Relaxed structures from a DFT study of interstitial Cl in amorphous In-Ga-Zn oxide (In:Ga:Zn = 1:4:1)

They can include metastable forms and reference structures, such as a clean host or a free molecule. Learned potentials proposed many of the starting structures, and made any amorphous part.

A periodic cell (ClGa48In12O102Zn12, charge -1), relaxed in r2SCAN:
175
Lattice="12.8658 0 0 0 12.8658 0 0 0 12.8658" pbc="T T T"
Ga 0.214 7.689 0.047
O 10.285 1.611 0.06
O 12.432 3.529 0.319
O 4.718 6.554 0.255
O 7.448 1.922 0.423
Ga 9.733 6.778 0.407
Ga 8.791 0.633 0.588
O 4.209 0.705 0.645
Zn 7.953 10.098 0.621
Ga 4.181 11.611 0.611
O 1.805 6.947 0.735
Zn 3.427 8.041 0.714
Ga 8.005 3.874 0.788
Zn 4.718 4.655 0.823
In 6.655 7.205 0.793
O 9.695 4.849 0.925
O 11.491 7.115 0.895
O 0.323 9.334 0.986
O 2.262 11.772 0.954
Zn 11.959 5.221 1.081
Ga 5.79 1.573 1.241
Ga 11.505 2.246 1.296
O 6.318 9.228 1.266
In 1.953 0.959 1.382
O 6.711 5.167 1.52
O 12.739 0.97 1.801
O 3.054 4.303 1.761
Ga 1.902 5.683 2.062
O 9.169 9.972 2.128
O 5.393 3.062 2.227
O 9.004 6.964 2.248
O 9.315 0.385 2.383
O 4.539 11.407 2.441
O 3.48 9.01 2.489
O 0.245 5.183 2.63
Ga 12.493 9.583 2.614
O 11.709 11.302 2.591
O 6.469 0.528 2.658
O 8.14 3.356 2.666
Ga 5.249 9.63 2.721
Zn 2.512 10.804 2.744
Ga 9.876 11.537 2.697
O 10.933 3.039 2.841
O 2.354 2.033 3.082
In 9.501 4.963 3.099
Ga 9.551 8.449 3.115
Ga 3.79 3.178 3.172
Ga 12.766 12.653 3.228
Ga 6.485 4.255 3.384
O 2.705 6.589 3.48
Cl 5.662 7.416 3.539
O 1.675 12.469 3.532
O 1.128 9.768 3.64
O 11.254 8.75 3.676
In 8.064 1.487 3.807
Ga 5.575 12.318 3.904
Ga 2.13 8.267 4.083
O 6.315 10.576 4.053
O 4.696 4.533 4.158
Ga 11.275 2.2 4.433
O 7.664 5.439 4.381
Ga 2.781 0.786 4.508
O 4.345 1.826 4.531
O 9.384 11.436 4.507
O 11.772 0.387 4.642
O 10.668 5.695 4.581
O 8.408 8.618 4.598
In 12.787 5.417 4.698
O 0.505 7.441 4.717
Ga 3.334 5.505 4.821
O 6.894 3.025 4.948
Ga 7.886 10.374 4.95
O 3.99 12.203 4.992
Ga 7.398 7.128 5.12
O 9.614 2.002 5.188
O 6.78 0.319 5.289
O 1.877 4.472 5.303
O 3.306 9.112 5.297
O 12.391 3.281 5.36
Ga 12.11 8.641 5.456
Ga 10.865 11.836 5.598
Ga 5.714 1.858 5.737
O 12.089 10.519 5.821
O 1.908 1.421 6.083
Ga 3.453 10.814 6.062
Ga 1.11 3.097 6.238
Zn 7.72 4.355 6.158
O 3.499 6.628 6.19
Ga 10.313 5.994 6.409
O 6.205 7.599 6.469
O 10.721 7.996 6.532
Ga 4.483 8.246 6.542
O 8.546 6.713 6.632
O 1.757 11.405 6.597
O 8.008 10.597 6.758
O 12.132 5.739 6.876
Ga 9.748 2.472 7.001
O 9.494 4.294 6.959
O 0.536 8.58 7.029
Zn 7.949 12.679 6.987
O 4.798 10.06 7.079
O 10.153 12.532 7.107
Zn 9.129 8.826 7.154
Ga 1.852 0.199 7.449
O 5.17 2.246 7.43
O 6.494 5.021 7.516
Ga 0.475 10.335 7.454
O 8.223 1.668 7.643
O 11.244 1.978 7.941
Ga 3.033 6.203 7.896
Ga 12.785 7.107 7.919
Ga 7.194 6.749 7.97
O 0.934 3.335 8.089
O 3.567 4.465 8.107
O 3.499 12.589 8.175
In 6.427 10.388 8.332
O 6.402 12.519 8.263
O 4.049 7.701 8.355
Ga 11.416 12.796 8.425
Ga 5.381 3.951 8.475
O 7.677 8.63 8.508
O 0.467 0.345 8.605
O 12.019 10.904 8.594
Ga 4.962 0.858 8.681
O 1.454 6.409 8.772
Ga 12.108 3.264 8.91
O 1.932 10.075 9.046
Ga 2.429 3.511 9.197
Ga 7.948 1.745 9.448
O 11.758 7.673 9.364
O 3.42 2.05 9.561
O 11.247 4.732 9.588
O 7.934 6.384 9.63
Ga 3.091 8.716 9.561
Ga 3.14 11.441 9.595
O 6.374 2.713 9.678
O 4.402 10.105 9.916
O 9.302 2.837 10.045
O 10.895 0.07 10.197
O 5.196 4.984 10.171
In 9.065 4.838 10.317
In 11.908 9.695 10.311
O 6.985 10.501 10.414
O 5.083 0.264 10.476
Ga 11.625 6.276 10.539
O 8.107 0.342 10.629
O 12.51 2.329 10.561
In 8.221 8.363 10.591
O 9.847 9.791 10.648
In 0.42 0.243 10.743
O 1.895 4.226 10.81
Zn 1.733 6.237 10.811
O 3.135 7.508 10.922
Zn 10.556 1.8 11.034
Zn 9.539 11.677 10.98
Ga 6.608 12.232 10.983
O 2.416 12.299 11.026
Zn 4.879 6.643 11.07
Ga 6.078 3.749 11.201
O 10.006 6.395 11.407
O 6.128 8.127 11.372
O 0.608 8.725 11.365
In 3.687 1.449 11.532
Ga 5.345 9.786 11.538
O 12.645 11.364 11.575
Ga 0.709 3.269 11.818
O 0.069 6.04 11.772
O 7.643 4.395 11.896
O 1.664 1.705 12.284
O 4.93 3.031 12.415
In 1.456 10.441 12.374
O 5.77 11.417 12.487
O 3.666 9.856 12.614
O 8.416 8.051 12.748
O 8.702 11.782 12.805

A periodic cell (ClGa48In12O102Zn12, charge -1), relaxed in HSE06:
175
Lattice="12.8658 0 0 0 12.8658 0 0 0 12.8658" pbc="T T T"
Ga 0.22 7.699 0.048
O 10.296 1.593 0.067
O 12.433 3.524 0.304
O 4.736 6.571 0.26
O 7.456 1.926 0.447
Ga 9.741 6.768 0.413
Ga 8.797 0.634 0.598
O 4.238 0.703 0.62
Zn 7.973 10.094 0.624
Ga 4.195 11.611 0.599
Zn 3.435 8.057 0.733
Ga 7.998 3.88 0.804
Zn 4.714 4.667 0.832
O 1.805 6.972 0.759
In 6.662 7.207 0.81
O 9.684 4.851 0.95
O 11.498 7.11 0.888
O 2.277 11.774 0.947
O 0.31 9.347 0.984
Zn 11.976 5.22 1.081
Ga 5.796 1.574 1.253
Ga 11.518 2.242 1.291
O 6.344 9.223 1.274
In 1.962 0.945 1.363
O 6.712 5.177 1.533
O 12.757 0.969 1.79
O 3.059 4.331 1.788
Ga 1.905 5.705 2.077
O 9.185 9.973 2.13
O 5.394 3.066 2.227
O 9.017 6.974 2.253
O 9.29 0.374 2.395
O 4.567 11.417 2.423
O 3.513 9.027 2.494
O 0.252 5.192 2.637
Ga 12.492 9.59 2.616
O 11.711 11.309 2.596
O 6.463 0.551 2.683
O 8.136 3.369 2.682
Ga 5.27 9.645 2.713
Zn 2.528 10.797 2.738
Ga 9.88 11.54 2.701
O 10.936 3.018 2.834
O 2.392 2.003 3.046
In 9.482 4.982 3.102
Ga 9.556 8.456 3.122
Ga 3.796 3.178 3.17
Ga 12.773 12.659 3.219
Ga 6.48 4.263 3.389
O 2.698 6.606 3.499
Cl 5.664 7.429 3.547
O 1.675 12.461 3.531
O 1.138 9.753 3.623
O 11.258 8.755 3.677
In 8.059 1.505 3.813
Ga 5.583 12.32 3.908
O 6.33 10.587 4.049
Ga 2.109 8.263 4.122
O 4.69 4.537 4.154
Ga 11.268 2.197 4.43
O 7.653 5.449 4.381
Ga 2.782 0.78 4.494
O 9.399 11.42 4.508
O 11.773 0.387 4.628
O 4.325 1.842 4.556
O 10.666 5.677 4.574
O 8.404 8.62 4.597
In 12.779 5.415 4.697
O 0.49 7.437 4.735
Ga 3.329 5.503 4.82
Ga 7.895 10.376 4.949
O 6.887 3.031 4.951
O 3.991 12.194 4.978
Ga 7.392 7.134 5.124
O 9.613 1.988 5.19
O 6.773 0.334 5.293
O 12.392 3.276 5.347
O 1.87 4.473 5.3
O 3.294 9.105 5.316
Ga 12.097 8.64 5.467
Ga 10.878 11.836 5.589
Ga 5.706 1.87 5.739
O 12.091 10.515 5.829
O 1.89 1.41 6.061
Ga 3.456 10.81 6.059
Ga 1.105 3.091 6.226
Zn 7.711 4.367 6.16
O 3.512 6.614 6.191
Ga 10.308 5.985 6.397
O 6.205 7.594 6.477
O 10.708 7.99 6.527
Ga 4.485 8.24 6.543
O 8.545 6.706 6.626
O 1.761 11.389 6.598
O 8.003 10.599 6.753
O 9.493 4.286 6.938
O 12.119 5.741 6.867
Ga 9.747 2.47 7.001
O 0.515 8.573 7.039
Zn 7.927 12.691 6.991
O 4.805 10.059 7.069
O 10.163 12.522 7.096
Zn 9.125 8.824 7.158
Ga 1.833 0.189 7.424
O 5.184 2.251 7.439
O 6.502 5.024 7.536
Ga 0.477 10.323 7.467
O 8.239 1.662 7.667
O 11.234 1.978 7.949
Ga 3.03 6.204 7.891
Ga 12.774 7.096 7.92
Ga 7.212 6.743 7.975
O 0.937 3.309 8.079
O 3.575 4.475 8.126
O 3.471 12.604 8.175
O 4.022 7.713 8.341
In 6.432 10.387 8.307
O 6.38 12.511 8.264
Ga 11.401 12.776 8.422
Ga 5.386 3.959 8.49
O 7.671 8.625 8.504
O 0.448 0.322 8.579
O 12.019 10.884 8.606
Ga 4.943 0.858 8.673
O 1.446 6.387 8.752
Ga 12.118 3.244 8.916
O 1.927 10.076 9.033
Ga 2.427 3.508 9.187
O 11.767 7.655 9.378
Ga 7.95 1.759 9.465
O 3.431 2.066 9.568
O 11.271 4.707 9.605
O 7.981 6.393 9.627
Ga 3.083 8.725 9.555
Ga 3.12 11.447 9.588
O 6.383 2.732 9.688
O 4.376 10.115 9.914
O 9.298 2.845 10.075
O 10.879 0.057 10.186
O 5.216 5.005 10.175
In 9.07 4.838 10.347
In 11.893 9.686 10.319
O 6.971 10.507 10.374
O 5.064 0.273 10.465
Ga 11.636 6.256 10.547
O 8.084 0.343 10.626
O 12.527 2.288 10.563
In 8.2 8.369 10.585
In 0.411 0.217 10.706
O 9.836 9.776 10.653
O 1.869 4.215 10.791
Zn 1.728 6.226 10.785
O 3.125 7.502 10.896
Ga 6.584 12.229 10.939
Zn 10.558 1.783 11.036
Zn 9.526 11.67 10.988
O 2.386 12.3 11.009
Zn 4.874 6.661 11.08
Ga 6.083 3.767 11.205
O 10.034 6.349 11.432
O 6.126 8.149 11.356
O 0.595 8.751 11.375
In 3.706 1.478 11.532
Ga 5.326 9.792 11.519
O 12.636 11.368 11.568
Ga 0.718 3.242 11.816
O 0.086 6.063 11.776
O 7.645 4.394 11.911
O 1.708 1.723 12.298
O 4.929 3.056 12.409
In 1.435 10.456 12.383
O 5.767 11.408 12.453
O 3.66 9.864 12.608
O 8.408 8.012 12.734
O 8.713 11.786 12.815

A periodic cell (Ga48In12O102Zn12), relaxed in r2SCAN:
174
Lattice="12.8658 0 0 0 12.8658 0 0 0 12.8658" pbc="T T T"
Ga 0.182 7.692 0.018
Zn 3.434 7.815 0.012
O 10.269 1.632 0.073
O 4.886 6.512 0.168
O 12.454 3.535 0.332
Ga 9.727 6.718 0.365
O 7.422 1.855 0.469
Zn 8.209 9.951 0.459
Ga 8.8 0.594 0.576
O 4.171 0.595 0.726
O 1.823 7.046 0.727
Ga 4.168 11.458 0.673
Ga 8.009 3.812 0.775
Zn 4.746 4.641 0.806
O 9.659 4.835 0.925
O 11.474 7.063 0.883
O 0.146 9.351 0.91
O 6.408 9.299 0.997
O 2.264 11.689 1.04
Zn 12.029 5.216 1.121
In 6.714 7.185 1.13
Ga 5.737 1.539 1.255
Ga 11.514 2.249 1.293
In 1.976 0.915 1.376
O 6.707 5.095 1.54
O 12.754 0.958 1.779
O 3.091 4.43 1.809
Ga 1.973 5.846 2.103
O 9.205 9.944 2.133
O 8.97 6.981 2.24
O 5.362 3.03 2.254
O 9.296 0.356 2.386
O 4.451 10.853 2.45
Ga 12.531 9.56 2.611
O 11.757 11.287 2.643
O 6.387 0.477 2.689
O 8.156 3.324 2.664
O 0.321 5.304 2.656
Ga 5.808 9.586 2.711
Ga 9.911 11.52 2.681
O 10.983 3.064 2.843
Zn 2.567 10.879 2.947
O 2.373 2.038 3.051
In 9.461 4.974 3.087
Ga 9.594 8.43 3.132
Ga 3.766 3.239 3.189
O 6.067 7.83 3.219
Ga 12.769 12.687 3.23
Ga 6.471 4.241 3.358
O 1.312 9.573 3.439
O 2.801 6.792 3.498
O 1.666 12.484 3.61
O 11.293 8.746 3.696
In 8.072 1.493 3.803
O 6.531 10.703 4.028
O 4.705 4.615 4.148
Ga 5.661 12.354 4.056
O 7.561 5.533 4.277
Ga 11.281 2.223 4.445
Ga 2.785 0.854 4.518
Ga 1.996 8.184 4.455
O 9.487 11.45 4.511
O 4.314 1.921 4.6
O 10.627 5.692 4.572
O 8.448 8.635 4.615
O 11.813 0.428 4.657
In 12.73 5.373 4.707
Ga 7.107 7.28 4.72
Ga 3.346 5.574 4.804
O 0.395 7.406 4.828
O 6.917 3.085 4.936
O 4 12.205 4.909
Ga 8.038 10.406 5.003
O 9.62 2.007 5.183
O 3.335 9.217 5.238
O 6.788 0.394 5.342
O 1.9 4.5 5.254
O 12.419 3.292 5.365
Ga 12.029 8.673 5.522
Ga 10.949 11.861 5.605
Ga 5.728 1.963 5.752
O 12.173 10.536 5.796
O 1.917 1.448 6.098
Zn 7.705 4.534 6.09
O 3.289 6.773 6.145
Ga 3.487 10.893 6.112
Ga 1.149 3.138 6.242
O 6.116 7.577 6.242
Ga 10.256 6.009 6.411
Ga 4.47 8.3 6.513
O 8.495 6.71 6.557
O 10.694 8.005 6.591
O 1.78 11.441 6.599
O 8.014 10.623 6.8
O 9.446 4.306 6.95
O 12.085 5.737 6.878
Ga 9.728 2.497 6.999
O 0.553 8.591 7.037
Zn 7.979 12.671 7.026
Zn 9.014 8.732 7.087
O 4.824 10.094 7.076
O 10.188 12.506 7.107
O 5.149 2.286 7.436
Ga 1.867 0.235 7.474
O 6.402 5.057 7.461
Ga 0.558 10.335 7.512
O 8.237 1.646 7.647
O 11.244 1.982 7.913
Ga 3.02 6.233 7.875
Ga 7.16 6.747 7.861
Ga 12.761 7.106 7.905
O 0.951 3.346 8.09
O 3.554 4.5 8.09
O 3.526 12.605 8.166
O 4.1 7.696 8.321
O 6.42 12.542 8.302
In 6.423 10.409 8.395
Ga 11.43 12.803 8.422
Ga 5.374 3.952 8.468
O 7.56 8.587 8.451
O 0.474 0.368 8.615
O 12.079 10.906 8.614
Ga 4.984 0.903 8.702
O 1.446 6.428 8.754
Ga 12.119 3.242 8.902
O 2.035 10.074 9.018
Ga 2.449 3.519 9.202
Ga 7.966 1.705 9.449
O 11.769 7.662 9.374
O 7.915 6.334 9.547
O 3.431 2.056 9.585
O 11.256 4.704 9.579
Ga 3.204 8.729 9.568
Ga 3.212 11.467 9.624
O 6.355 2.612 9.664
O 4.472 10.125 9.946
O 9.318 2.811 10.014
O 10.875 0.056 10.183
O 5.189 4.859 10.183
In 9.042 4.804 10.272
In 11.909 9.673 10.313
O 5.028 0.204 10.465
Ga 11.619 6.243 10.523
In 8.236 8.262 10.54
O 7.058 10.55 10.456
O 12.508 2.309 10.568
In 0.401 0.222 10.744
O 8.101 0.361 10.699
Zn 1.711 6.231 10.737
O 9.838 9.731 10.652
O 1.886 4.226 10.809
O 3.228 7.418 10.872
Zn 9.52 11.639 10.942
Zn 10.55 1.783 11.042
Zn 5.12 6.572 10.969
O 2.401 12.27 11.049
Ga 6.587 12.257 11.004
O 6.149 8.149 11.145
Ga 6.073 3.613 11.212
O 0.672 8.724 11.342
O 9.987 6.357 11.361
In 3.659 1.365 11.555
Ga 5.465 9.78 11.589
O 12.622 11.353 11.581
Ga 0.713 3.253 11.816
O 0.08 6.064 11.756
O 7.638 4.287 11.874
O 1.662 1.687 12.296
In 1.419 10.44 12.413
O 4.928 2.921 12.455
O 5.71 11.454 12.488
O 3.666 9.756 12.609
O 8.402 7.96 12.72
O 8.812 11.739 12.807
